Relaxed crystal structures

KCr3O8 (C2/m), relaxed in r2SCAN+U:
{"group": "C2/m", "cell": {"a": 8.556, "b": 5.449, "c": 7.656, "beta": 95.14}, "sites": [["K", "2c", 0, 0, 0.5], ["Cr", "2a", 0, 0, 0], ["Cr", "4i", 0.3741, 0, 0.2043], ["O", "4i", 0.2258, 0, 0.0537], ["O", "4i", 0.3169, 0, 0.397], ["O", "8j", 0.4823, 0.2511, 0.1816]]}

Na2CrReO6 (Fm-3m), relaxed in r2SCAN+U:
{"group": "Fm-3m", "cell": {"a": 7.596}, "sites": [["Na", "8c", 0.25, 0.25, 0.25], ["Cr", "4a", 0, 0, 0], ["Re", "4b", 0.5, 0.5, 0.5], ["O", "24e", 0.2547, 0, 0]]}

Sr2CrVO6 (Fm-3m), relaxed in r2SCAN+U:
{"group": "Fm-3m", "cell": {"a": 7.679}, "sites": [["Sr", "8c", 0.25, 0.25, 0.25], ["Cr", "4a", 0, 0, 0], ["V", "4b", 0.5, 0.5, 0.5], ["O", "24e", 0.2556, 0, 0]]}

Li2CrReO6 (R3), relaxed in r2SCAN+U:
{"group": "R3", "cell": {"a": 5.009, "c": 13.25}, "sites": [["Li", "3a", 0, 0, 0.285], ["Li", "3a", 0, 0, 0.7841], ["Cr", "3a", 0, 0, -0.0008], ["Re", "3a", 0, 0, 0.4981], ["O", "9b", 0.0533, 0.3467, 0.08], ["O", "9b", 0.6708, 0.9539, 0.5758]]}

Ba2CrWO6 (I4/mmm), relaxed in r2SCAN+U:
{"group": "I4/mmm", "cell": {"a": 5.611, "c": 8.774}, "sites": [["Ba", "4d", 0, 0.5, 0.25], ["Cr", "2a", 0, 0, 0], ["W", "2b", 0, 0, 0.5], ["O", "4e", 0, 0, 0.281], ["O", "8h", 0.2566, 0.2566, 0]]}

Ca2CrVO6 (P21/c), relaxed in r2SCAN+U:
{"group": "P2_1/n", "cell": {"a": 5.289, "b": 5.353, "c": 7.508, "beta": 90.05}, "sites": [["Ca", "4e", 0.9926, 0.0397, 0.2495], ["Cr", "2c", 0, 0.5, 0], ["V", "2b", 0.5, 0, 0], ["O", "4e", 0.0687, 0.486, 0.2559], ["O", "4e", 0.7044, 0.2827, 0.0364], ["O", "4e", 0.7169, 0.2943, 0.4648]]}
